Relaxed structures from a DFT study of Zr(NMe2)4 adsorbed on Si0.5Ge0.5(100), with OH on each dimer's Si and H on its Ge, on alternate sides of the row

They can include metastable forms and reference structures, such as a clean host or a free molecule. Learned potentials proposed many of the starting structures, and made any amorphous part.

A slab (C8Ge28H48N4O4Si28Zr), relaxed in r2SCAN+rVV10 with the first 32 atoms held:
121
Lattice="11.0667 0 0 0 11.0667 0 0 0 35" pbc="T T F"
H 3.598 0.842 5.015
H 9.121 0.841 5.006
H 4.704 1.916 5.021
H 10.257 1.954 5.036
H 0.807 3.582 5.037
H 6.372 3.599 5.017
H 1.93 4.685 5.029
H 7.483 4.721 5.046
H 9.133 6.326 5.044
H 3.584 6.371 5
H 4.724 7.489 5.036
H 10.237 7.505 5.044
H 0.831 9.102 5.049
H 6.342 9.119 5.042
H 1.928 10.234 5.017
H 7.467 10.225 5.018
Ge 2.767 0 5.959
Ge 8.3 0 5.959
Si 0 2.767 5.959
Ge 5.533 2.767 5.959
Ge 2.767 5.533 5.959
Si 8.3 5.533 5.959
Si 0 8.3 5.959
Si 5.533 8.3 5.959
Si 1.383 1.383 7.343
Ge 6.917 1.383 7.343
Si 4.15 4.15 7.343
Ge 9.683 4.15 7.343
Si 1.383 6.917 7.343
Si 6.917 6.917 7.343
Ge 4.15 9.683 7.343
Ge 9.683 9.683 7.343
Si 2.723 2.81 8.674
Si 0.05 5.518 8.703
Ge 5.532 5.532 8.723
Ge 2.754 8.274 8.741
Si 8.259 8.303 8.687
Si 5.545 11.052 8.714
Ge 0.003 0.038 8.763
Ge 8.331 2.741 8.784
Ge 4.117 1.393 9.988
Ge 9.668 6.906 9.992
Si 1.373 4.139 10.132
Si 6.933 4.16 10.062
Si 1.401 9.691 10.066
Si 9.718 1.4 10.217
Ge 4.151 6.912 10.224
Ge 6.901 9.664 10.158
Ge 5.527 2.786 11.379
Si 8.281 5.543 11.355
Ge 11.062 8.313 11.391
Si 2.776 11.054 11.359
Si 0.04 2.773 11.557
Ge 2.725 5.49 11.64
Si 5.532 8.3 11.626
Ge 8.335 11.062 11.61
Si 1.45 1.298 12.8
Ge 9.645 4.233 12.84
Si 6.965 6.83 12.829
Si 4.085 9.757 12.839
Ge 6.832 1.421 12.916
Si 9.767 9.63 12.902
Ge 4.242 4.103 12.984
Ge 1.281 6.969 12.988
Si 4.996 0.444 14.1
Ge 3.264 2.171 14.117
Ge 7.79 3.302 14.123
Ge 8.761 7.809 14.078
Ge 2.248 8.906 14.128
Si 0.482 10.625 14.069
Si 6.1 5.082 14.184
Si 10.457 6.065 14.166
H 3.474 5.973 15.442
H 8.227 2.919 15.547
H 8.366 8.189 15.522
O 0.015 0.017 15.6
H 2.85 2.441 15.584
H 2.204 4.753 15.553
H 2.651 8.621 15.587
O 5.846 5.53 15.707
O 5.337 11.015 15.654
O 10.586 5.715 15.787
H 0.273 5.177 16.05
H 0.639 0.581 16.066
C 2.768 5.511 16.133
H 5.641 0.644 16.246
H 5.356 7.972 16.292
H 2.056 6.289 16.451
H 7.387 6.98 16.867
H 6.428 9.17 17.025
C 5.865 8.253 17.213
N 3.446 4.917 17.257
N 6.749 7.152 17.644
H 8.481 2.973 17.675
H 1.932 3.515 17.696
Zr 5.448 5.154 17.719
H 6.652 1.339 17.84
H 8.151 4.666 17.991
H 5.128 8.446 17.994
N 6.456 3.418 18.117
H 5.003 1.918 18.213
C 2.495 4.332 18.177
C 7.873 3.646 18.297
C 6.065 2.07 18.426
H 1.757 5.072 18.528
H 8.144 8.427 18.616
C 7.533 7.542 18.824
H 2.999 3.925 19.055
H 8.186 6.724 19.128
H 3.471 7.02 19.15
H 8.192 3.518 19.344
H 6.235 1.815 19.484
H 6.849 7.76 19.643
N 5.021 5.717 19.706
C 4.046 6.731 20.035
H 4.503 7.645 20.454
H 6.444 4.504 20.657
H 3.328 6.372 20.79
C 5.722 5.288 20.894
H 6.268 6.112 21.387
H 5.026 4.885 21.649

A slab (C8Ge28H48N4O4Si28Zr), relaxed in r2SCAN+rVV10 with the first 32 atoms held:
121
Lattice="11.0667 0 0 0 11.0667 0 0 0 35" pbc="T T F"
H 3.598 0.842 5.015
H 9.121 0.841 5.006
H 4.704 1.916 5.021
H 10.257 1.954 5.036
H 0.807 3.582 5.037
H 6.372 3.599 5.017
H 1.93 4.685 5.029
H 7.483 4.721 5.046
H 9.133 6.326 5.044
H 3.584 6.371 5
H 4.724 7.489 5.036
H 10.237 7.505 5.044
H 0.831 9.102 5.049
H 6.342 9.119 5.042
H 1.928 10.234 5.017
H 7.467 10.225 5.018
Ge 2.767 0 5.959
Ge 8.3 0 5.959
Si 0 2.767 5.959
Ge 5.533 2.767 5.959
Ge 2.767 5.533 5.959
Si 8.3 5.533 5.959
Si 0 8.3 5.959
Si 5.533 8.3 5.959
Si 1.383 1.383 7.343
Ge 6.917 1.383 7.343
Si 4.15 4.15 7.343
Ge 9.683 4.15 7.343
Si 1.383 6.917 7.343
Si 6.917 6.917 7.343
Ge 4.15 9.683 7.343
Ge 9.683 9.683 7.343
Si 2.723 2.811 8.677
Si 0.049 5.518 8.71
Ge 5.532 5.531 8.72
Ge 2.767 8.264 8.738
Si 8.256 8.3 8.688
Si 5.542 11.056 8.722
Ge 0.003 0.038 8.755
Ge 8.33 2.747 8.781
Ge 4.124 1.411 10.004
Ge 9.651 6.896 10
Si 1.41 9.69 10.04
Si 1.382 4.145 10.139
Si 6.926 4.159 10.061
Si 9.719 1.405 10.203
Ge 4.153 6.893 10.231
Ge 6.89 9.649 10.163
Si 2.769 11.055 11.34
Ge 5.527 2.816 11.41
Si 8.25 5.541 11.374
Ge 0.005 8.315 11.356
Si 0.038 2.776 11.548
Si 5.528 8.275 11.646
Ge 8.336 11.061 11.579
Ge 2.777 5.443 11.668
Si 1.47 1.317 12.783
Ge 9.609 4.21 12.831
Si 4.06 9.747 12.821
Si 9.796 9.659 12.848
Ge 6.824 1.393 12.896
Si 6.982 6.836 12.891
Ge 1.297 6.963 12.938
Ge 4.376 4.167 13.093
Ge 8.813 7.869 14.045
Si 0.479 10.656 14.035
Si 5.007 0.402 14.088
Ge 3.297 2.176 14.093
Si 10.469 6.068 14.091
Ge 2.203 8.917 14.102
Ge 7.77 3.234 14.162
Si 6.285 5.223 14.521
H 3.192 5.986 14.948
H 4.923 7.864 14.923
H 2.793 2.395 15.547
H 8.328 2.795 15.54
H 8.442 8.277 15.481
O 11.059 0.029 15.567
H 2.558 8.631 15.574
O 5.431 10.919 15.61
O 10.576 5.63 15.712
H 8.4 5.418 15.846
C 3.702 5.605 15.841
N 5.128 5.939 15.838
H 3.559 4.526 15.879
H 11.011 4.787 15.876
O 7.449 5.598 15.901
C 5.26 7.419 15.866
H 6.254 0.212 15.954
H 6.299 7.715 16.02
H 0.653 0.506 16.079
H 3.229 6.065 16.714
H 4.642 7.826 16.668
H 4.879 1.801 17.205
H 9.056 7.216 17.334
H 4.024 3.283 17.626
H 7.335 1.66 17.675
Zr 6.274 5.355 17.78
C 4.834 2.618 17.938
N 6.09 3.333 18.029
C 7.178 2.459 18.416
C 9.084 6.902 18.377
H 8.113 3.018 18.492
H 10.066 6.442 18.555
N 8.006 5.989 18.665
H 4.546 2.179 18.906
N 4.885 6.336 18.976
H 2.768 6.498 19.029
H 9.027 7.803 19.009
H 4.383 8.401 19.028
H 3.405 4.844 19.08
H 6.115 8.037 19.121
H 6.984 1.974 19.384
C 3.589 5.869 19.412
C 5.124 7.691 19.431
C 8 5.567 20.053
H 7.154 4.898 20.259
H 8.917 5.018 20.313
H 3.508 5.877 20.51
H 5.073 7.763 20.528
H 7.911 6.42 20.743

A slab (C8Ge28H48N4O4Si28Zr), relaxed in r2SCAN+rVV10 with the first 32 atoms held:
121
Lattice="11.0667 0 0 0 11.0667 0 0 0 35" pbc="T T F"
H 3.598 0.842 5.015
H 9.121 0.841 5.006
H 4.704 1.916 5.021
H 10.257 1.954 5.036
H 0.807 3.582 5.037
H 6.372 3.599 5.017
H 1.93 4.685 5.029
H 7.483 4.721 5.046
H 9.133 6.326 5.044
H 3.584 6.371 5
H 4.724 7.489 5.036
H 10.237 7.505 5.044
H 0.831 9.102 5.049
H 6.342 9.119 5.042
H 1.928 10.234 5.017
H 7.467 10.225 5.018
Ge 2.767 0 5.959
Ge 8.3 0 5.959
Si 0 2.767 5.959
Ge 5.533 2.767 5.959
Ge 2.767 5.533 5.959
Si 8.3 5.533 5.959
Si 0 8.3 5.959
Si 5.533 8.3 5.959
Si 1.383 1.383 7.343
Ge 6.917 1.383 7.343
Si 4.15 4.15 7.343
Ge 9.683 4.15 7.343
Si 1.383 6.917 7.343
Si 6.917 6.917 7.343
Ge 4.15 9.683 7.343
Ge 9.683 9.683 7.343
Si 2.723 2.813 8.672
Si 0.049 5.52 8.709
Ge 5.53 5.531 8.718
Ge 2.765 8.265 8.742
Si 8.258 8.305 8.685
Si 5.542 11.058 8.722
Ge 0.004 0.034 8.757
Ge 8.328 2.742 8.785
Ge 4.117 1.412 10
Ge 9.656 6.905 9.996
Si 1.383 4.141 10.136
Si 6.916 4.156 10.058
Si 1.407 9.687 10.052
Si 9.719 1.392 10.206
Ge 4.165 6.903 10.234
Ge 6.904 9.663 10.16
Si 8.261 5.53 11.347
Si 2.773 11.056 11.346
Ge 5.531 2.794 11.411
Ge 0.008 8.309 11.377
Si 0.042 2.767 11.537
Ge 8.33 0.003 11.605
Si 5.553 8.287 11.64
Ge 2.756 5.471 11.661
Si 1.461 1.31 12.79
Ge 9.599 4.183 12.788
Si 4.089 9.762 12.817
Ge 6.839 1.427 12.93
Si 6.999 6.816 12.867
Si 9.785 9.642 12.872
Ge 1.291 6.957 12.975
Ge 4.279 4.104 13.061
Ge 8.833 7.804 14.043
Si 5.019 0.418 14.115
Ge 3.271 2.148 14.137
Ge 7.734 3.344 14.125
Si 10.464 5.978 14.078
Ge 2.232 8.928 14.105
Si 0.477 10.648 14.054
Si 5.933 5.327 14.398
H 4.249 7.114 14.382
O 4.785 6.631 15.028
H 8.362 2.763 15.422
H 8.443 8.178 15.483
O 0.036 0.014 15.598
H 2.799 2.417 15.588
O 10.592 5.33 15.607
H 2.67 8.662 15.569
O 5.394 0.02 15.668
H 0.47 0.798 15.946
H 2.613 5.647 15.867
H 5.431 10.158 15.97
H 6.064 3.046 16.302
H 8.309 4.728 16.255
N 6.207 5.189 16.28
H 10.874 5.928 16.304
H 1.405 6.828 16.352
H 4.544 3.911 16.576
H 7.906 6.398 16.614
C 2.136 6.1 16.738
C 5.619 3.926 16.779
C 7.585 5.361 16.768
Zr 5.073 6.956 17.234
H 7.29 10.342 17.218
H 1.598 5.305 17.276
H 7.836 8.668 17.285
N 5.749 8.914 17.508
N 3.08 6.767 17.593
C 7.117 9.374 17.704
H 7.619 5.135 17.835
H 5.776 3.855 17.856
H 3.793 9.499 18.068
H 4.972 10.802 18.069
C 4.833 9.74 18.299
H 1.717 8.109 18.495
C 2.424 7.309 18.765
H 7.343 9.494 18.774
N 5.536 6.261 19.148
H 3.906 4.949 19.339
H 1.853 6.529 19.289
H 7.323 7.364 19.337
H 4.997 9.599 19.378
H 3.153 7.715 19.467
C 4.798 5.258 19.886
C 6.717 6.646 19.892
H 5.404 4.359 20.084
H 7.359 5.779 20.122
H 4.48 5.641 20.869
H 6.455 7.106 20.857

A slab (C8Ge28H48N4O4Si28Zr), relaxed in r2SCAN+rVV10 with the first 32 atoms held:
121
Lattice="11.0667 0 0 0 11.0667 0 0 0 35" pbc="T T F"
H 3.598 0.842 5.015
H 9.121 0.841 5.006
H 4.704 1.916 5.021
H 10.257 1.954 5.036
H 0.807 3.582 5.037
H 6.372 3.599 5.017
H 1.93 4.685 5.029
H 7.483 4.721 5.046
H 9.133 6.326 5.044
H 3.584 6.371 5
H 4.724 7.489 5.036
H 10.237 7.505 5.044
H 0.831 9.102 5.049
H 6.342 9.119 5.042
H 1.928 10.234 5.017
H 7.467 10.225 5.018
Ge 2.767 0 5.959
Ge 8.3 0 5.959
Si 0 2.767 5.959
Ge 5.533 2.767 5.959
Ge 2.767 5.533 5.959
Si 8.3 5.533 5.959
Si 0 8.3 5.959
Si 5.533 8.3 5.959
Si 1.383 1.383 7.343
Ge 6.917 1.383 7.343
Si 4.15 4.15 7.343
Ge 9.683 4.15 7.343
Si 1.383 6.917 7.343
Si 6.917 6.917 7.343
Ge 4.15 9.683 7.343
Ge 9.683 9.683 7.343
Si 2.721 2.808 8.67
Si 0.043 5.523 8.706
Ge 5.537 5.535 8.723
Ge 2.754 8.275 8.743
Si 8.257 8.3 8.69
Si 5.552 11.044 8.712
Ge 0.004 0.04 8.762
Ge 8.331 2.74 8.785
Ge 4.119 1.385 9.972
Ge 9.656 6.905 10.006
Si 1.369 4.14 10.122
Si 6.941 4.168 10.064
Si 1.398 9.692 10.066
Si 9.713 1.392 10.217
Ge 4.166 6.922 10.222
Ge 6.901 9.655 10.167
Ge 5.523 2.786 11.351
Si 8.283 5.536 11.389
Ge 11.048 8.328 11.393
Si 2.793 11.043 11.351
Si 0.032 2.775 11.545
Ge 2.728 5.502 11.609
Ge 8.335 11.049 11.618
Si 5.54 8.298 11.656
Si 1.456 1.3 12.754
Ge 6.819 1.422 12.887
Ge 4.229 4.101 12.942
Ge 9.664 4.227 12.867
Si 6.967 6.819 12.881
Ge 1.291 6.978 12.946
Si 9.76 9.627 12.941
Si 4.087 9.76 12.868
Si 0.505 10.645 14.045
Si 4.982 0.485 14.095
Ge 3.235 2.196 14.091
Ge 7.787 3.281 14.11
Ge 8.807 7.754 14.113
Ge 2.235 8.896 14.126
Si 6.068 5.035 14.174
Si 10.555 6.031 14.188
H 2.797 2.497 15.542
H 8.167 2.854 15.541
O 0.118 0.131 15.569
H 8.406 8.094 15.584
H 2.582 8.588 15.592
O 5.35 0.068 15.666
O 5.655 5.314 15.722
O 10.957 5.656 15.726
H 0.647 0.877 15.869
H 6.16 8.716 15.999
H 5.68 0.794 16.202
H 4.661 7.81 16.198
H 6.066 6.033 16.308
H 8.946 10.934 16.433
H 10.322 5.868 16.467
C 5.515 8.239 16.739
H 7.389 10.29 16.976
H 9.414 3.902 17.247
H 7.843 4.699 17.309
C 8.398 10.555 17.305
H 5.122 9.024 17.398
N 6.235 7.199 17.469
H 0.012 9.995 17.652
C 8.795 4.59 17.838
H 4.484 6.103 17.918
N 9.058 9.413 17.901
H 8.311 0.316 18.027
N 9.454 5.882 18.002
Zr 8.216 7.583 18.127
H 0.311 5.051 18.305
C 5.343 6.552 18.431
C 10.369 9.716 18.437
H 8.599 4.103 18.806
C 10.673 5.739 18.788
H 0.112 6.7 18.892
H 5.864 5.747 18.958
H 10.77 8.85 18.973
H 4.967 7.261 19.181
H 10.314 10.545 19.159
H 10.458 5.353 19.794
N 7.991 7.67 20.168
H 7.799 5.577 20.316
H 8.18 9.741 20.421
C 7.77 6.47 20.948
C 8.012 8.843 21.016
H 6.794 6.484 21.457
H 7.062 8.964 21.558
H 8.54 6.346 21.723
H 8.807 8.78 21.775

A slab (C8Ge28H48N4O4Si28Zr), relaxed in r2SCAN+rVV10 with the first 32 atoms held:
121
Lattice="11.0667 0 0 0 11.0667 0 0 0 35" pbc="T T F"
H 3.598 0.842 5.015
H 9.121 0.841 5.006
H 4.704 1.916 5.021
H 10.257 1.954 5.036
H 0.807 3.582 5.037
H 6.372 3.599 5.017
H 1.93 4.685 5.029
H 7.483 4.721 5.046
H 9.133 6.326 5.044
H 3.584 6.371 5
H 4.724 7.489 5.036
H 10.237 7.505 5.044
H 0.831 9.102 5.049
H 6.342 9.119 5.042
H 1.928 10.234 5.017
H 7.467 10.225 5.018
Ge 2.767 0 5.959
Ge 8.3 0 5.959
Si 0 2.767 5.959
Ge 5.533 2.767 5.959
Ge 2.767 5.533 5.959
Si 8.3 5.533 5.959
Si 0 8.3 5.959
Si 5.533 8.3 5.959
Si 1.383 1.383 7.343
Ge 6.917 1.383 7.343
Si 4.15 4.15 7.343
Ge 9.683 4.15 7.343
Si 1.383 6.917 7.343
Si 6.917 6.917 7.343
Ge 4.15 9.683 7.343
Ge 9.683 9.683 7.343
Si 2.724 2.81 8.674
Si 0.05 5.515 8.703
Ge 5.532 5.532 8.723
Ge 2.755 8.275 8.742
Si 8.259 8.303 8.687
Si 5.544 11.052 8.714
Ge 0.004 0.038 8.764
Ge 8.333 2.742 8.784
Ge 4.115 1.391 9.99
Ge 9.667 6.903 9.989
Si 1.374 4.138 10.133
Si 6.933 4.16 10.061
Si 1.404 9.693 10.068
Si 9.72 1.4 10.217
Ge 4.152 6.912 10.225
Ge 6.899 9.664 10.157
Ge 5.531 2.782 11.375
Si 8.28 5.545 11.356
Ge 0.002 8.306 11.384
Si 2.773 11.058 11.368
Si 0.042 2.772 11.561
Ge 2.729 5.488 11.639
Si 5.531 8.302 11.629
Ge 8.335 11.062 11.604
Si 1.458 1.31 12.819
Ge 9.646 4.234 12.837
Si 6.964 6.831 12.834
Si 4.087 9.762 12.845
Ge 6.834 1.418 12.917
Si 9.778 9.633 12.883
Ge 4.247 4.098 12.977
Ge 1.286 6.967 12.989
Si 4.998 0.449 14.11
Ge 3.271 2.181 14.134
Ge 7.793 3.301 14.119
Ge 8.771 7.816 14.066
Ge 2.247 8.907 14.128
Si 0.488 10.633 14.067
Si 6.099 5.076 14.181
Si 10.458 6.065 14.161
H 3.461 5.982 15.422
H 8.234 2.928 15.545
H 2.189 4.763 15.54
H 8.389 8.2 15.516
O 0.103 0.114 15.592
H 2.873 2.47 15.594
H 2.647 8.622 15.589
O 5.834 5.505 15.707
O 5.351 11.023 15.664
O 10.567 5.725 15.787
H 0.185 5.102 16.05
C 2.743 5.534 16.11
H 10.649 10.578 16.129
H 5.495 0.672 16.291
H 5.394 7.98 16.314
H 2.023 6.316 16.398
H 7.403 6.91 16.842
H 6.526 9.136 17.023
C 5.936 8.238 17.224
N 3.403 4.968 17.259
N 6.787 7.104 17.631
H 8.309 2.751 17.721
H 1.88 3.579 17.715
Zr 5.406 5.151 17.716
H 8.111 4.48 17.927
H 5.225 8.457 18.022
H 6.357 1.268 18.053
N 6.33 3.376 18.153
C 2.436 4.409 18.18
C 7.763 3.506 18.303
H 4.767 2.006 18.376
H 1.696 5.161 18.501
C 5.838 2.092 18.574
H 8.238 8.319 18.597
C 7.602 7.45 18.8
H 2.928 4.025 19.076
H 8.235 6.607 19.079
H 3.492 7.095 19.14
H 8.087 3.421 19.353
H 6.941 7.676 19.635
H 5.996 1.917 19.651
N 5.004 5.75 19.699
C 4.059 6.792 20.026
H 4.544 7.694 20.442
H 6.399 4.505 20.651
H 3.332 6.456 20.783
C 5.693 5.304 20.887
H 6.258 6.116 21.381
H 4.989 4.917 21.642

A slab (C8Ge28H48N4O4Si28Zr), relaxed in r2SCAN+rVV10 with the first 32 atoms held:
121
Lattice="11.0667 0 0 0 11.0667 0 0 0 35" pbc="T T F"
H 3.598 0.842 5.015
H 9.121 0.841 5.006
H 4.704 1.916 5.021
H 10.257 1.954 5.036
H 0.807 3.582 5.037
H 6.372 3.599 5.017
H 1.93 4.685 5.029
H 7.483 4.721 5.046
H 9.133 6.326 5.044
H 3.584 6.371 5
H 4.724 7.489 5.036
H 10.237 7.505 5.044
H 0.831 9.102 5.049
H 6.342 9.119 5.042
H 1.928 10.234 5.017
H 7.467 10.225 5.018
Ge 2.767 0 5.959
Ge 8.3 0 5.959
Si 0 2.767 5.959
Ge 5.533 2.767 5.959
Ge 2.767 5.533 5.959
Si 8.3 5.533 5.959
Si 0 8.3 5.959
Si 5.533 8.3 5.959
Si 1.383 1.383 7.343
Ge 6.917 1.383 7.343
Si 4.15 4.15 7.343
Ge 9.683 4.15 7.343
Si 1.383 6.917 7.343
Si 6.917 6.917 7.343
Ge 4.15 9.683 7.343
Ge 9.683 9.683 7.343
Si 2.724 2.812 8.675
Si 0.051 5.517 8.704
Ge 5.533 5.529 8.723
Ge 2.755 8.272 8.741
Si 8.259 8.304 8.687
Si 5.545 11.055 8.715
Ge 0.002 0.038 8.761
Ge 8.332 2.739 8.786
Ge 4.119 1.398 9.992
Ge 9.667 6.906 9.99
Si 1.375 4.139 10.135
Si 6.93 4.156 10.064
Si 1.399 9.691 10.06
Si 9.721 1.4 10.219
Ge 4.152 6.905 10.223
Ge 6.901 9.667 10.158
Si 8.279 5.541 11.35
Si 2.77 11.057 11.35
Ge 5.526 2.79 11.396
Ge 11.062 8.316 11.387
Si 0.045 2.772 11.561
Ge 2.728 5.486 11.649
Si 5.53 8.299 11.618
Ge 8.34 11.062 11.613
Si 1.46 1.298 12.804
Ge 9.65 4.239 12.835
Si 6.971 6.838 12.819
Si 4.077 9.756 12.817
Ge 6.837 1.419 12.928
Si 9.767 9.625 12.902
Ge 4.237 4.096 13.012
Ge 1.284 6.977 12.982
Si 5.016 0.403 14.104
Ge 3.278 2.146 14.142
Ge 7.792 3.316 14.125
Ge 8.753 7.812 14.086
Ge 2.248 8.914 14.121
Si 0.48 10.626 14.066
Si 6.104 5.103 14.179
Si 10.462 6.072 14.154
H 2.242 4.912 15.459
H 3.501 6.15 15.492
H 8.321 8.187 15.509
O 0.01 0.016 15.595
H 2.836 2.433 15.593
H 8.207 2.977 15.578
H 2.654 8.636 15.579
O 5.394 10.875 15.609
O 5.898 5.57 15.716
O 10.617 5.682 15.767
H 0.368 5.234 16.012
H 6.032 0.315 16.119
H 0.642 0.56 16.075
C 2.8 5.603 16.128
H 2.079 6.342 16.521
H 5.414 2.578 16.705
H 8.197 5.428 16.72
N 3.481 4.889 17.171
H 1.906 3.494 17.398
H 4.07 7.854 17.481
H 6.596 1.675 17.683
C 5.654 2.252 17.726
Zr 5.501 5.199 17.67
N 8.018 5.502 17.72
H 7.855 7.602 17.688
H 9.528 7 17.818
H 4.854 1.56 18.031
H 8.532 3.48 17.992
C 2.53 4.185 17.997
C 8.492 6.837 18.128
H 9.891 4.612 18.207
C 8.819 4.459 18.375
H 1.835 4.874 18.509
C 4.474 7.988 18.488
H 5.049 8.927 18.482
N 5.763 3.388 18.612
H 3.039 3.594 18.761
N 5.295 6.859 18.866
H 8.427 6.917 19.213
H 3.623 8.125 19.172
H 8.625 4.479 19.448
H 7.014 2.46 20.046
C 6.056 2.999 19.968
C 5.859 7.007 20.184
H 6.479 7.913 20.271
H 5.279 2.333 20.375
H 6.498 6.153 20.436
H 6.112 3.874 20.62
H 5.08 7.072 20.961

A slab (C8Ge28H48N4O4Si28Zr), relaxed in r2SCAN+rVV10 with the first 32 atoms held:
121
Lattice="11.0667 0 0 0 11.0667 0 0 0 35" pbc="T T F"
H 3.598 0.842 5.015
H 9.121 0.841 5.006
H 4.704 1.916 5.021
H 10.257 1.954 5.036
H 0.807 3.582 5.037
H 6.372 3.599 5.017
H 1.93 4.685 5.029
H 7.483 4.721 5.046
H 9.133 6.326 5.044
H 3.584 6.371 5
H 4.724 7.489 5.036
H 10.237 7.505 5.044
H 0.831 9.102 5.049
H 6.342 9.119 5.042
H 1.928 10.234 5.017
H 7.467 10.225 5.018
Ge 2.767 0 5.959
Ge 8.3 0 5.959
Si 0 2.767 5.959
Ge 5.533 2.767 5.959
Ge 2.767 5.533 5.959
Si 8.3 5.533 5.959
Si 0 8.3 5.959
Si 5.533 8.3 5.959
Si 1.383 1.383 7.343
Ge 6.917 1.383 7.343
Si 4.15 4.15 7.343
Ge 9.683 4.15 7.343
Si 1.383 6.917 7.343
Si 6.917 6.917 7.343
Ge 4.15 9.683 7.343
Ge 9.683 9.683 7.343
Si 2.724 2.81 8.673
Si 0.05 5.517 8.706
Ge 5.533 5.531 8.722
Ge 2.755 8.271 8.74
Si 8.259 8.303 8.686
Si 5.546 11.053 8.717
Ge 0.002 0.04 8.761
Ge 8.33 2.74 8.785
Ge 4.117 1.396 9.991
Ge 9.663 6.904 9.993
Si 1.374 4.134 10.134
Si 6.933 4.161 10.063
Si 1.4 9.691 10.058
Si 9.719 1.399 10.218
Ge 4.154 6.909 10.223
Ge 6.903 9.662 10.16
Ge 5.526 2.793 11.386
Si 8.28 5.54 11.36
Ge 11.057 8.32 11.381
Si 2.777 11.048 11.351
Si 0.04 2.769 11.56
Ge 2.731 5.484 11.639
Si 5.533 8.297 11.625
Ge 8.339 11.06 11.613
Si 1.446 1.28 12.793
Ge 9.65 4.237 12.845
Si 6.961 6.825 12.834
Si 4.095 9.764 12.832
Ge 6.838 1.426 12.916
Si 9.768 9.623 12.909
Ge 4.24 4.1 13.006
Ge 1.29 6.981 12.962
Si 5.002 0.459 14.107
Ge 3.249 2.152 14.116
Ge 7.797 3.304 14.13
Si 10.484 6.074 14.149
Ge 8.756 7.801 14.085
Ge 2.271 8.896 14.121
Si 0.492 10.605 14.076
Si 6.104 5.086 14.21
H 8.33 8.163 15.525
H 2.802 2.405 15.572
H 8.231 2.917 15.554
H 2.302 5.944 15.626
H 2.696 8.569 15.564
O 0.018 11.057 15.604
O 5.322 0.121 15.702
O 5.88 5.522 15.748
O 10.677 5.717 15.76
H 3.505 4.683 15.857
H 6.12 10.684 15.884
H 0.495 5.459 16.044
H 0.654 0.51 16.103
C 2.806 5.325 16.395
H 8.214 5.822 16.7
H 5.386 8.484 16.724
H 2.052 4.651 16.853
N 3.476 6.132 17.372
H 1.915 7.561 17.454
H 4.214 3.157 17.62
H 8.053 3.634 17.703
H 9.686 4.349 17.746
N 8.076 5.741 17.707
Zr 5.529 5.896 17.722
C 5.62 8.831 17.74
H 6.546 9.432 17.688
H 8.447 7.796 17.968
H 4.806 9.511 18.029
C 8.656 4.447 18.103
H 9.896 6.773 18.111
C 2.53 6.93 18.116
C 8.826 6.841 18.33
H 5.271 2.137 18.597
C 4.674 3.061 18.608
N 5.755 7.714 18.646
H 1.83 6.3 18.692
H 3.05 7.583 18.82
N 5.485 4.218 18.912
H 8.651 4.376 19.19
H 3.862 2.923 19.34
H 8.679 6.803 19.411
C 6.04 8.129 19.995
H 6.982 8.697 20.063
C 6.12 4.115 20.201
H 6.781 3.236 20.271
H 6.735 4.999 20.408
H 5.245 8.778 20.394
H 6.122 7.265 20.659
H 5.384 4.032 21.017
